Relaxed structures from a DFT study of Ga on Zn's site in Zn2SnO4 (P4122)

They can include metastable forms and reference structures, such as a clean host or a free molecule. Learned potentials proposed many of the starting structures, and made any amorphous part.

A periodic cell (GaO64Sn16Zn31, charge +1), relaxed in r2SCAN:
112
Lattice="6.133 6.133 -8.6148 6.133 -6.133 -8.6148 -6.133 6.133 -8.6148" pbc="T T T"
Zn 4.732 6.125 -23.672
O 6.062 4.58 -23.641
O 4.553 3.207 -21.621
O 4.565 6.083 -21.594
Zn 6.132 4.76 -21.536
O 7.707 3.206 -21.45
Zn 4.572 7.692 -20.445
O 2.923 4.548 -19.466
Sn 7.567 3.067 -19.381
O 6.193 4.568 -19.438
O 2.912 1.573 -19.293
O 6.192 1.564 -19.315
O 9.066 1.576 -19.294
O 2.921 7.711 -19.299
Zn 4.578 4.585 -18.307
O 7.717 0.048 -17.28
O 1.474 0.126 -17.255
O 1.486 2.874 -17.302
O 7.732 2.933 -17.31
O 1.566 6.186 -17.286
O 1.576 9.07 -17.316
O 4.545 0.05 -17.182
O 10.79 0.13 -17.208
Sn 3.068 1.436 -17.231
Zn 6.133 1.362 -17.23
Sn 9.189 1.436 -17.237
O 4.53 2.931 -17.152
O 4.561 6.194 -17.177
Sn 3.063 7.57 -17.23
Zn 1.558 4.586 -16.143
Zn 1.547 10.699 -16.145
O -0.046 1.565 -15.235
O 3.198 1.577 -15.171
O 9.354 1.574 -15.173
O 3.205 7.71 -15.161
Zn 4.751 -0.003 -15.072
O 6.073 1.565 -15.146
Sn -1.442 3.078 -15.061
Sn 4.698 3.069 -15.079
Zn -1.378 6.142 -15.076
Zn 4.754 6.139 -15.077
O -0.058 7.703 -15.134
Sn -1.435 9.2 -15.077
O 3.199 -1.575 -14.997
O 6.069 -1.563 -15.019
O 9.343 -1.563 -15.002
O -0.063 4.563 -15.025
O 3.202 4.553 -14.995
O 6.07 4.569 -15.024
Zn 1.566 1.557 -14.004
Zn 7.685 1.561 -14.002
Zn 1.56 7.693 -14.004
O 4.557 -2.93 -13.001
O 4.561 -0.057 -12.977
O -1.576 3.199 -13.009
O 4.557 3.205 -13.011
O -1.571 6.074 -12.976
O 4.569 6.076 -12.97
Sn 3.064 -1.436 -12.925
Zn 6.128 -1.366 -12.925
Sn 9.202 -1.434 -12.929
O 1.563 -0.056 -12.879
O 7.703 -0.059 -12.872
Sn 3.068 4.697 -12.924
Zn 0.002 4.766 -12.922
Zn 6.132 4.758 -12.927
O 1.57 6.076 -12.871
O 7.708 -2.933 -12.833
O 1.574 3.203 -12.847
O 7.712 3.208 -12.842
Zn 4.571 1.559 -11.843
Zn -1.552 7.692 -11.846
Zn 4.564 7.689 -11.846
O 2.929 -1.58 -10.853
O 2.932 4.558 -10.852
Sn 7.571 -3.062 -10.779
O 6.194 -1.573 -10.822
Zn 1.377 0.005 -10.771
Zn 7.507 0.008 -10.771
Sn 1.432 3.066 -10.773
Sn 7.566 3.068 -10.77
O -3.211 4.569 -10.849
O 0.061 4.57 -10.828
O 6.201 4.58 -10.821
Zn 1.38 6.13 -10.775
O 0.059 1.567 -10.714
O 2.926 1.578 -10.686
O 6.19 1.569 -10.712
O 6.174 -4.572 -10.614
Zn 4.573 -1.55 -9.703
Zn -1.553 4.558 -9.698
Zn 4.583 4.568 -9.704
O 1.57 0.063 -8.672
O 1.578 2.925 -8.704
Ga 6.135 -4.708 -8.618
O 4.564 0.052 -8.562
Zn -0.002 1.374 -8.615
Sn 3.069 1.438 -8.616
Zn 6.131 1.373 -8.615
O 4.645 -3.262 -8.54
O -1.579 2.926 -8.529
O 4.556 2.939 -8.532
Zn 1.551 -1.545 -7.541
Zn 1.549 4.556 -7.535
O -0.059 1.568 -6.517
O 3.209 1.579 -6.547
Sn -1.435 3.065 -6.459
O 3.205 -1.583 -6.384
Zn 1.56 1.561 -5.4
Sn 3.065 -1.434 -4.308
O 1.567 -0.05 -4.254
Zn 1.398 -0.008 -2.176

A periodic cell (GaO64Sn16Zn31, charge +1), relaxed in r2SCAN:
112
Lattice="6.133 6.133 -8.6148 6.133 -6.133 -8.6148 -6.133 6.133 -8.6148" pbc="T T T"
Zn 4.74 6.117 -23.69
O 6.074 4.572 -23.63
O 4.559 3.207 -21.62
O 4.573 6.073 -21.593
O 7.706 3.23 -21.459
Zn 6.122 4.742 -21.535
Zn 4.564 7.688 -20.454
O 2.927 4.556 -19.468
Sn 7.567 3.068 -19.386
O 6.198 4.576 -19.447
O 2.927 1.576 -19.297
O 6.195 1.566 -19.326
O 9.064 1.583 -19.298
O 2.927 7.712 -19.301
Zn 4.569 4.576 -18.31
O 1.554 0.062 -17.267
O 7.705 0.06 -17.283
O 1.562 2.926 -17.308
O 7.717 2.928 -17.316
O 1.568 6.195 -17.287
O 1.577 9.059 -17.316
O 4.548 0.066 -17.156
O 10.709 0.064 -17.166
Sn 3.045 1.437 -17.235
Zn 6.131 1.371 -17.23
Sn 9.204 1.439 -17.226
O 4.565 6.189 -17.177
Sn 3.067 7.57 -17.232
O 4.531 2.915 -17.124
Zn 1.555 4.589 -16.161
Zn 1.554 10.692 -16.154
O 9.369 1.57 -15.153
O 3.209 7.711 -15.161
Zn 4.772 -0.019 -15.078
O 3.096 1.595 -15.108
O 6.049 1.563 -15.127
Sn -1.433 3.074 -15.064
Sn 4.697 3.076 -15.069
Zn -1.378 6.138 -15.075
Zn 4.762 6.14 -15.079
O -0.056 7.699 -15.129
Sn -1.433 9.198 -15.076
O 3.208 -1.569 -14.996
O 6.079 -1.57 -15.02
O 9.344 -1.575 -14.993
O 0.019 1.572 -15.043
O 3.198 4.547 -14.991
O -0.051 4.56 -15.009
O 6.073 4.568 -15.021
Ga 1.562 1.564 -13.984
Zn 7.691 1.561 -14.001
Zn 1.562 7.689 -14.006
O 4.555 -2.925 -13.006
O 4.555 -0.049 -12.985
O -1.568 3.207 -13.002
O 4.545 3.2 -13.01
O -1.57 6.079 -12.975
O 4.565 6.076 -12.979
Sn 3.074 -1.439 -12.934
Zn 6.137 -1.37 -12.923
Sn 9.199 -1.437 -12.924
O 7.703 -0.055 -12.874
O 1.577 0.011 -12.945
O 1.597 3.105 -12.88
Sn 3.076 4.698 -12.931
Zn -0.014 4.774 -12.918
Zn 6.139 4.768 -12.924
O 1.567 6.053 -12.873
O 7.71 -2.924 -12.836
O 7.711 3.207 -12.841
Zn 4.581 1.56 -11.835
Zn -1.562 7.696 -11.843
O 2.915 -1.55 -10.869
O 2.916 4.533 -10.874
O -3.206 4.56 -10.853
Sn 7.566 -3.067 -10.77
O 6.19 -1.564 -10.826
Zn 7.512 0.004 -10.771
Sn 1.433 3.049 -10.759
Sn 7.565 3.066 -10.769
O 0.067 4.554 -10.841
O 6.191 4.569 -10.828
Zn 1.38 6.131 -10.767
O 6.193 -4.568 -10.717
Zn 1.38 -0.006 -10.739
O 0.065 1.552 -10.727
O 2.922 1.563 -10.686
O 6.191 1.566 -10.714
Zn 4.578 -1.555 -9.694
Zn -1.56 4.575 -9.695
Zn 4.578 4.572 -9.695
O 1.569 0.058 -8.659
O 1.576 2.928 -8.699
Zn 6.129 -4.755 -8.635
O 4.564 0.056 -8.559
Zn 0 1.37 -8.611
Sn 3.066 1.437 -8.61
Zn 6.134 1.373 -8.617
O 4.584 -3.216 -8.513
O -1.572 2.929 -8.533
O 4.555 2.929 -8.533
Zn 1.562 -1.557 -7.531
Zn 1.564 4.571 -7.531
O -0.057 1.567 -6.517
O 3.21 1.578 -6.545
Sn -1.43 3.065 -6.461
O 3.21 -1.579 -6.378
Zn 1.562 1.563 -5.387
Sn 3.066 -1.433 -4.31
O 1.57 -0.056 -4.256
Zn -1.552 1.56 -3.233
Zn 1.377 0.001 -2.159

A periodic cell (GaO160Sn40Zn79, charge +1), relaxed in r2SCAN:
280
Lattice="6.133 12.266 -8.6148 6.133 12.266 8.6148 12.266 -6.133 -8.6148" pbc="T T T"
O 18.355 7.699 -15.23
Zn 17 6.121 -15.056
O 16.82 3.211 -13.008
O 16.832 6.08 -12.982
O 16.822 9.323 -13.005
Sn 15.329 4.698 -12.921
O 13.834 6.074 -12.871
Zn 18.397 10.895 -12.912
O 13.848 9.333 -12.84
O 19.966 9.33 -12.849
Zn 16.834 7.68 -11.825
O 15.193 4.556 -10.853
O 15.194 10.683 -10.852
Zn 13.645 0.007 -10.771
Sn 13.699 3.065 -10.768
O 12.326 4.565 -10.824
Zn 13.64 6.131 -10.765
Sn 13.699 9.196 -10.766
Sn 19.829 9.195 -10.772
O 12.328 10.7 -10.824
O 18.456 10.696 -10.823
Zn 19.775 12.264 -10.767
O 12.325 1.564 -10.714
O 15.195 1.576 -10.685
O 12.324 7.698 -10.715
O 15.191 7.706 -10.681
O 18.457 7.694 -10.714
O 18.458 13.83 -10.716
O 21.329 13.846 -10.685
Zn 10.704 4.579 -9.698
Zn 16.839 4.578 -9.694
Zn 10.714 10.697 -9.699
Zn 16.839 10.708 -9.691
O 13.836 0.054 -8.671
O 13.844 2.925 -8.698
O 13.834 6.19 -8.666
O 7.714 9.074 -8.699
O 13.843 9.058 -8.696
O 13.83 12.322 -8.669
O 19.964 12.325 -8.669
O 19.976 15.191 -8.698
Ga 12.266 -4.703 -8.613
O 10.7 0.051 -8.556
Zn 12.267 1.379 -8.614
Sn 15.335 1.438 -8.615
O 10.7 6.191 -8.56
O 16.833 6.192 -8.56
Zn 12.268 7.505 -8.612
Zn 18.4 7.507 -8.613
Sn 9.203 7.566 -8.614
Sn 15.333 7.565 -8.61
O 10.678 12.317 -8.565
O 16.831 12.323 -8.559
O 7.609 12.397 -8.636
Zn 12.268 13.637 -8.614
Zn 18.397 13.64 -8.615
Sn 15.332 13.698 -8.616
Sn 21.464 13.699 -8.616
O 10.691 2.927 -8.533
O 10.69 9.062 -8.532
O 16.821 9.06 -8.529
O 16.819 15.194 -8.532
Zn 13.82 -1.536 -7.521
Zn 7.689 4.574 -7.543
Zn 13.824 4.573 -7.538
Zn 7.679 10.7 -7.534
Zn 13.822 10.703 -7.541
Zn 19.952 10.703 -7.546
Zn 19.946 16.826 -7.538
O 9.356 -4.56 -6.554
O 9.332 13.847 -6.554
Zn 10.89 0.008 -6.455
O 9.344 1.574 -6.546
O 12.21 1.566 -6.515
O 15.474 1.579 -6.544
Sn 10.834 3.069 -6.463
Zn 10.89 6.133 -6.46
Zn 17.023 6.133 -6.46
O 6.075 7.704 -6.517
O 9.339 7.715 -6.545
O 12.207 7.7 -6.513
O 15.476 7.707 -6.538
O 18.34 7.698 -6.512
Sn 4.699 9.198 -6.46
Sn 10.833 9.2 -6.462
Sn 16.967 9.198 -6.458
Zn 10.891 12.264 -6.458
Zn 17.02 12.265 -6.461
O 12.2 13.832 -6.524
O 15.47 13.841 -6.545
O 18.337 13.831 -6.513
O 21.605 13.848 -6.546
Sn 10.836 15.337 -6.46
Sn 16.963 15.332 -6.462
Zn 17.02 18.399 -6.46
Sn 10.823 -3.057 -6.443
O 9.336 -1.589 -6.382
O 12.202 -1.575 -6.404
O 9.337 4.555 -6.378
O 12.21 4.567 -6.405
O 15.475 4.56 -6.372
O 6.063 10.712 -6.413
O 9.331 10.696 -6.388
O 12.205 10.702 -6.408
O 15.471 10.682 -6.373
O 18.341 10.698 -6.403
O 12.205 16.835 -6.411
O 15.468 16.821 -6.38
O 18.338 16.833 -6.406
O 21.61 16.836 -6.387
Zn 7.695 1.557 -5.391
Zn 13.828 1.56 -5.386
Zn 7.695 7.686 -5.388
Zn 13.827 7.687 -5.39
Zn 7.702 13.82 -5.391
Zn 13.825 13.82 -5.389
Zn 19.957 13.819 -5.389
Zn 19.952 19.954 -5.383
O 10.697 -0.065 -4.362
O 4.549 3.204 -4.39
O 10.689 3.205 -4.392
O 16.827 3.211 -4.387
O 4.565 6.074 -4.359
O 10.702 6.073 -4.359
O 10.686 9.344 -4.394
O 16.829 9.334 -4.38
O 10.693 12.209 -4.366
O 16.831 12.204 -4.356
O 10.68 15.47 -4.395
O 16.82 15.474 -4.392
O 10.696 18.337 -4.363
O 16.831 18.341 -4.363
Zn 6.131 -1.374 -4.306
Sn 9.195 -1.434 -4.303
O 7.698 -0.06 -4.256
O 13.83 -0.061 -4.257
Sn 9.199 4.699 -4.308
Sn 15.336 4.702 -4.303
Zn 6.134 4.758 -4.309
Zn 12.268 4.756 -4.307
O 7.7 6.074 -4.253
O 16.843 6.077 -4.345
Sn 9.193 10.835 -4.313
Sn 15.331 10.832 -4.307
Zn 6.13 10.884 -4.301
Zn 12.262 10.892 -4.306
Zn 18.396 10.896 -4.312
O 7.688 12.21 -4.267
O 13.83 12.205 -4.252
Sn 9.196 16.964 -4.308
Zn 12.264 17.024 -4.307
Sn 15.329 16.966 -4.31
Zn 18.395 17.023 -4.306
O 13.83 18.342 -4.252
O 7.709 3.202 -4.224
O 13.851 3.207 -4.22
O 13.838 6.077 -4.247
O 7.707 9.34 -4.229
O 13.848 9.334 -4.219
O 19.972 9.326 -4.219
O 19.965 12.202 -4.249
O 13.839 15.47 -4.227
O 19.979 15.468 -4.226
Zn 4.583 1.562 -3.239
Zn 10.709 1.561 -3.234
Zn 4.579 7.695 -3.233
Zn 10.713 7.695 -3.236
Zn 16.831 7.692 -3.23
Zn 10.709 13.826 -3.233
Zn 16.842 13.83 -3.237
Zn 10.71 19.958 -3.237
Zn 16.844 19.958 -3.235
Zn 7.511 0 -2.154
Sn 7.566 3.065 -2.155
Sn 13.699 3.064 -2.154
O 2.926 4.547 -2.231
O 6.193 4.566 -2.209
O 9.059 4.554 -2.238
O 12.329 4.567 -2.205
O 15.199 4.563 -2.227
Zn 7.513 6.134 -2.154
Zn 13.639 6.13 -2.156
Sn 7.568 9.198 -2.156
Sn 13.696 9.203 -2.153
Sn 19.84 9.209 -2.165
O 6.192 10.699 -2.209
O 9.056 10.694 -2.243
O 12.326 10.702 -2.205
O 15.2 10.681 -2.232
O 18.462 10.692 -2.204
Zn 7.51 12.263 -2.152
Zn 13.642 12.271 -2.155
Sn 13.697 15.333 -2.156
O 9.054 16.818 -2.242
O 12.323 16.834 -2.209
O 15.19 16.823 -2.239
Zn 13.641 18.398 -2.153
Sn 13.7 21.461 -2.156
O 2.912 1.576 -2.06
O 6.184 1.566 -2.092
O 9.058 1.574 -2.072
O 6.193 7.699 -2.1
O 9.066 7.714 -2.073
O 12.33 7.699 -2.09
O 15.202 7.715 -2.06
O 9.058 13.841 -2.076
O 12.323 13.833 -2.1
O 15.195 13.843 -2.071
O 12.322 19.97 -2.096
O 15.196 19.983 -2.068
O 18.44 7.7 -1.995
Zn 4.583 4.59 -1.081
Zn 10.704 4.576 -1.082
Zn 16.849 4.571 -1.088
Zn 10.701 10.714 -1.084
Zn 16.841 10.724 -1.09
Zn 10.702 16.846 -1.084
O 1.492 2.878 -0.068
O 7.704 2.923 -0.085
O 7.703 6.194 -0.055
O 7.714 9.06 -0.086
O 13.872 9.071 -0.079
O 7.701 12.326 -0.053
O 13.834 12.328 -0.055
O 7.709 15.19 -0.086
O 13.843 15.194 -0.085
O 13.832 18.464 -0.053
Sn 3.076 1.435 0.001
O 13.854 6.184 -0.049
O 16.923 6.263 0.024
Zn 6.137 7.511 0.002
Zn 12.266 7.505 0.001
Sn 9.204 7.567 -0.003
Sn 15.323 7.567 -0.001
Zn 12.265 13.646 -0.001
Sn 9.201 13.7 -0.004
Sn 15.335 13.702 -0.002
Zn 12.266 19.775 0
O 4.527 2.938 0.081
O 4.568 6.195 0.057
O 10.705 6.192 0.053
O 16.907 9.01 0.074
O 4.557 9.064 0.084
O 10.694 9.064 0.081
O 10.701 12.326 0.052
O 10.686 15.198 0.081
O 10.699 18.462 0.054
O 10.684 21.342 0.084
Zn 7.69 4.573 1.07
Zn 7.688 10.705 1.07
Zn 13.811 10.722 1.079
O 6.076 7.704 2.102
O 9.343 7.711 2.069
O 12.213 7.702 2.093
O 9.341 13.843 2.069
O 12.206 13.833 2.1
Sn 10.833 15.335 2.15
O 3.197 4.549 2.233
Zn 4.761 6.139 2.156
Sn 4.701 9.203 2.153
Sn 10.832 9.201 2.151
O 6.077 10.703 2.211
O 9.336 10.69 2.238
O 12.205 10.702 2.212
Zn 10.888 12.268 2.152
O 9.333 16.818 2.237
O 12.205 16.835 2.208
Zn 10.89 18.4 2.153
Zn 7.697 7.687 3.224
Zn 7.698 13.818 3.214
O 10.689 9.341 4.224
Sn 9.199 10.832 4.304
Zn 6.137 10.884 4.304
O 10.695 12.209 4.257
Sn 9.201 16.967 4.303
O 7.713 9.341 4.393
O 7.699 12.216 4.371
O 6.205 10.712 6.415
O 9.053 10.704 6.386
Zn 7.533 12.258 6.444

A periodic cell (GaO64Sn16Zn31, charge +1), relaxed in HSE06:
112
Lattice="6.133 6.133 -8.6148 6.133 -6.133 -8.6148 -6.133 6.133 -8.6148" pbc="T T T"
Zn 4.728 6.127 -23.668
O 6.046 4.571 -23.641
O 4.542 3.201 -21.627
O 4.559 6.066 -21.588
Zn 6.131 4.745 -21.531
O 7.716 3.202 -21.44
Zn 4.578 7.683 -20.442
O 2.927 4.539 -19.472
Sn 7.573 3.068 -19.381
O 6.209 4.56 -19.431
O 2.91 1.581 -19.281
O 6.206 1.573 -19.318
O 9.067 1.586 -19.285
O 2.925 7.721 -19.287
Zn 4.586 4.593 -18.307
O 1.479 0.142 -17.251
O 7.727 0.063 -17.277
O 1.493 2.881 -17.305
O 7.742 2.938 -17.318
O 1.572 6.204 -17.283
O 1.585 9.077 -17.323
O 4.535 0.064 -17.185
O 10.784 0.144 -17.211
Sn 3.07 1.442 -17.229
Zn 6.132 1.368 -17.231
Sn 9.191 1.442 -17.236
O 4.557 6.209 -17.18
Sn 3.064 7.577 -17.227
O 4.521 2.937 -17.143
Zn 1.546 4.599 -16.138
Zn 1.538 10.705 -16.14
O -0.053 1.574 -15.233
O 3.197 1.586 -15.18
O 9.355 1.582 -15.183
O 3.2 7.718 -15.168
Zn 4.745 -0.003 -15.074
O 6.058 1.573 -15.144
Sn -1.447 3.077 -15.066
Sn 4.691 3.07 -15.08
Zn -1.386 6.141 -15.075
Zn 4.745 6.137 -15.078
O -0.074 7.71 -15.129
Sn -1.443 9.199 -15.076
O 3.194 -1.583 -14.987
O 9.34 -1.572 -14.988
O 3.196 4.544 -14.986
O -0.08 4.556 -15.023
O 6.054 4.561 -15.031
Zn 1.568 1.551 -14
Zn 7.68 1.552 -14.003
Zn 1.554 7.687 -14
O 4.548 -2.935 -13.011
O 4.556 -0.072 -12.976
O -1.582 3.19 -13.019
O 4.547 3.202 -13.021
O -1.577 6.057 -12.972
O 4.564 6.061 -12.967
Sn 3.064 -1.441 -12.924
Zn 6.128 -1.378 -12.931
Sn 9.2 -1.442 -12.924
O 1.567 -0.071 -12.88
O 7.708 -0.075 -12.875
Sn 3.067 4.692 -12.923
Zn 6.132 4.745 -12.931
Zn 0.002 4.754 -12.917
O 1.575 6.061 -12.871
O 7.714 -2.942 -12.827
O 1.583 3.198 -12.837
O 7.722 3.201 -12.835
Zn 4.576 1.555 -11.848
Zn -1.549 7.684 -11.845
Zn 4.563 7.684 -11.849
O 2.935 -1.588 -10.861
O -3.21 4.561 -10.86
O 2.937 4.551 -10.861
Sn 7.578 -3.06 -10.778
O 6.212 -1.579 -10.825
Zn 1.385 0.004 -10.769
Zn 7.516 0.008 -10.772
Sn 1.443 3.067 -10.772
Sn 7.573 3.066 -10.771
O 0.077 4.561 -10.82
O 6.218 4.571 -10.822
Zn 1.386 6.13 -10.774
O 0.076 1.575 -10.719
O 2.93 1.586 -10.678
O 6.204 1.577 -10.719
O 6.183 -4.559 -10.615
Zn 4.585 -1.536 -9.709
Zn -1.549 4.564 -9.697
Zn 4.593 4.573 -9.707
O 1.574 0.077 -8.668
O 1.587 2.931 -8.711
Ga 6.133 -4.702 -8.617
O 4.56 0.07 -8.565
Zn -0.001 1.386 -8.616
Sn 3.068 1.444 -8.619
Zn 6.132 1.387 -8.616
O 4.637 -3.254 -8.54
O -1.588 2.931 -8.523
O 4.546 2.945 -8.525
Zn 1.544 -1.539 -7.541
Zn 1.546 4.563 -7.536
O 3.205 1.587 -6.559
O -0.077 1.575 -6.514
Sn -1.445 3.066 -6.462
O 3.203 -1.594 -6.377
O -0.079 4.561 -6.413
Zn 1.553 1.55 -5.404
Sn 3.065 -1.443 -4.31
O 1.573 -0.068 -4.259
Zn 1.402 -0.006 -2.179

A periodic cell (GaO64Sn16Zn31, net moment 1 μB), relaxed in HSE06:
112
Lattice="6.133 6.133 -8.6148 6.133 -6.133 -8.6148 -6.133 6.133 -8.6148" pbc="T T T"
Zn 4.728 6.126 -23.674
O 6.047 4.571 -23.643
O 4.539 3.204 -21.632
O 4.556 6.067 -21.594
Zn 6.129 4.745 -21.535
O 7.712 3.203 -21.444
Zn 4.574 7.684 -20.448
O 2.922 4.539 -19.473
Sn 7.568 3.069 -19.385
O 6.203 4.561 -19.436
O 2.906 1.579 -19.286
O 6.2 1.572 -19.32
O 9.063 1.583 -19.287
O 2.922 7.718 -19.292
Zn 4.581 4.59 -18.309
O 1.471 0.141 -17.256
O 7.721 0.063 -17.281
O 1.484 2.875 -17.308
O 7.736 2.934 -17.322
O 1.567 6.201 -17.286
O 1.58 9.073 -17.325
O 4.534 0.062 -17.186
O 10.786 0.143 -17.211
Sn 3.066 1.44 -17.231
Zn 6.128 1.368 -17.233
Sn 9.189 1.44 -17.235
O 4.553 6.207 -17.181
Sn 3.06 7.574 -17.229
O 4.518 2.934 -17.145
Zn 7.676 4.589 -16.158
Zn 1.543 4.594 -16.144
Zn 1.537 10.706 -16.146
O -0.053 1.57 -15.239
O 3.192 1.584 -15.18
O 9.35 1.578 -15.181
O 3.197 7.716 -15.17
Zn 4.741 -0.003 -15.076
O 6.055 1.572 -15.146
Sn -1.449 3.072 -15.071
Sn 4.688 3.069 -15.081
Zn -1.388 6.14 -15.078
Zn 4.743 6.137 -15.08
O -0.075 7.708 -15.133
Sn -1.442 9.198 -15.08
O 3.191 -1.583 -14.99
O 9.339 -1.571 -14.992
O 3.192 4.545 -14.99
O -0.082 4.554 -15.024
O 6.053 4.561 -15.031
Zn 1.562 1.552 -14.001
Zn 7.677 1.554 -14.004
Zn 1.551 7.688 -14.001
O 4.545 -2.934 -13.014
O 4.552 -0.072 -12.98
O -1.587 3.193 -13.022
O 4.545 3.203 -13.021
O -1.58 6.06 -12.976
O 4.559 6.062 -12.972
Sn 3.061 -1.441 -12.926
Zn 6.125 -1.378 -12.932
Sn 9.195 -1.439 -12.926
O 1.565 -0.071 -12.88
O 7.703 -0.073 -12.875
Sn 3.064 4.693 -12.926
Zn 6.127 4.744 -12.932
Zn -0.002 4.754 -12.919
O 1.571 6.061 -12.872
O 7.71 -2.94 -12.83
O 1.577 3.2 -12.837
O 7.716 3.204 -12.834
Zn 4.573 1.555 -11.851
Zn 4.561 7.685 -11.851
Zn -1.554 7.687 -11.848
O 2.931 -1.587 -10.863
O -3.216 4.561 -10.86
O 2.932 4.55 -10.862
Sn 7.572 -3.06 -10.782
O 6.204 -1.579 -10.827
Zn 1.381 0.003 -10.771
Zn 7.511 0.006 -10.774
Sn 1.437 3.064 -10.771
Sn 7.566 3.064 -10.771
O 0.071 4.56 -10.824
O 6.209 4.57 -10.824
Zn 1.381 6.13 -10.776
O 0.069 1.573 -10.719
O 2.927 1.584 -10.682
O 6.198 1.575 -10.718
O 6.177 -4.563 -10.614
Zn 4.58 -1.54 -9.708
Zn -1.554 4.563 -9.699
Zn 4.586 4.574 -9.705
O 1.57 0.074 -8.67
O 1.582 2.93 -8.71
Ga 6.129 -4.701 -8.619
O 4.555 0.067 -8.566
Zn -0.004 1.386 -8.618
Sn 3.063 1.44 -8.623
Zn 6.127 1.386 -8.618
O 4.64 -3.26 -8.544
O -1.591 2.929 -8.525
O 4.543 2.94 -8.527
Zn 1.544 4.564 -7.537
O 3.202 1.585 -6.56
O -0.078 1.574 -6.518
Sn -1.447 3.065 -6.464
O 3.201 -1.595 -6.378
O -0.081 4.561 -6.413
Zn 1.55 1.552 -5.403
Sn 3.06 -1.438 -4.311
O 1.566 -0.066 -4.258
Zn 1.394 -0.007 -2.179

A periodic cell (GaO64Sn16Zn31, charge +1), relaxed in DD-RSH-CAM:
112
Lattice="6.133 6.133 -8.6148 6.133 -6.133 -8.6148 -6.133 6.133 -8.6148" pbc="T T T"
Zn 4.72 6.126 -23.669
O 4.533 3.2 -21.637
O 4.554 6.049 -21.588
Zn 6.131 4.733 -21.53
O 7.724 3.202 -21.429
Zn 4.584 7.677 -20.443
O 2.926 4.529 -19.482
Sn 7.584 3.068 -19.381
O 6.227 4.554 -19.429
O 2.905 1.589 -19.267
O 6.223 1.579 -19.32
O 9.067 1.593 -19.276
O 2.927 7.729 -19.277
Zn 4.591 4.598 -18.307
O 7.735 0.082 -17.276
O 1.492 2.879 -17.312
O 7.753 2.938 -17.329
O 1.577 6.222 -17.281
O 1.593 9.078 -17.334
O 4.527 0.083 -17.186
O 1.478 0.162 -17.247
O 10.785 0.165 -17.214
Zn 6.132 1.38 -17.231
Sn 3.064 1.452 -17.226
Sn 9.195 1.451 -17.24
O 4.551 6.226 -17.182
Sn 3.065 7.586 -17.227
O 4.51 2.937 -17.132
Zn 1.54 4.608 -16.135
Zn 1.531 10.709 -16.138
O -0.067 1.581 -15.241
O 3.197 1.593 -15.189
O 9.36 1.59 -15.198
O 3.2 7.727 -15.18
Zn 4.733 -0.003 -15.074
O 6.04 1.579 -15.143
Sn -1.452 3.077 -15.07
Sn 4.681 3.07 -15.08
Zn -1.398 6.142 -15.076
Zn 4.734 6.137 -15.079
O -0.092 7.716 -15.127
Sn -1.454 9.199 -15.076
O 3.193 -1.591 -14.975
O 9.34 -1.58 -14.977
O 3.195 4.537 -14.975
O -0.097 4.552 -15.024
O 6.037 4.555 -15.033
O -0.104 10.696 -15.026
Zn 1.565 1.545 -14
Zn 7.678 1.545 -14.006
Zn 1.549 7.682 -14
O 4.54 -2.935 -13.023
O 4.551 -0.09 -12.975
O -1.589 3.188 -13.032
O 4.539 3.202 -13.032
O -1.583 6.039 -12.971
O 4.558 6.043 -12.967
Sn 3.064 -1.451 -12.924
Sn 9.2 -1.452 -12.924
Zn 6.128 -1.391 -12.932
O 1.573 -0.089 -12.881
O 7.714 -0.093 -12.877
Zn 0.003 4.741 -12.916
Sn 3.067 4.683 -12.923
Zn 6.132 4.732 -12.932
O 1.58 6.043 -12.872
O 7.72 -2.944 -12.813
O 1.591 3.197 -12.826
O 7.73 3.2 -12.825
Zn 4.581 1.549 -11.847
Zn -1.545 7.678 -11.843
Zn 4.566 7.678 -11.849
O 2.936 -1.596 -10.873
O 2.938 4.542 -10.872
O -3.21 4.553 -10.872
Sn 7.583 -3.06 -10.774
O 6.228 -1.583 -10.824
Zn 1.397 0.004 -10.769
Zn 7.529 0.009 -10.772
Sn 1.452 3.067 -10.772
Sn 7.584 3.066 -10.772
O 0.094 4.555 -10.818
O 6.235 4.563 -10.821
Zn 1.398 6.13 -10.774
O 0.093 1.58 -10.72
O 2.931 1.595 -10.666
O 6.222 1.583 -10.721
O 6.196 -4.553 -10.607
Zn 4.592 -1.528 -9.711
Zn -1.544 4.571 -9.697
Zn 4.6 4.578 -9.709
O 1.58 0.095 -8.666
O 1.595 2.932 -8.721
Ga 6.133 -4.693 -8.617
O 4.554 0.088 -8.567
Zn -0.002 1.399 -8.616
Zn 6.131 1.4 -8.616
Sn 3.068 1.453 -8.618
O 4.638 -3.257 -8.533
O -1.596 2.933 -8.512
O 4.538 2.946 -8.514
Zn 1.539 -1.533 -7.541
Zn 1.541 4.57 -7.536
O 3.204 1.595 -6.569
O -0.094 1.581 -6.512
Sn -1.455 3.066 -6.462
O 3.204 -1.603 -6.367
O -0.096 4.555 -6.415
Zn 1.547 1.544 -5.403
Sn 3.066 -1.453 -4.311
O 1.578 -0.085 -4.258
Zn 1.41 -0.007 -2.177
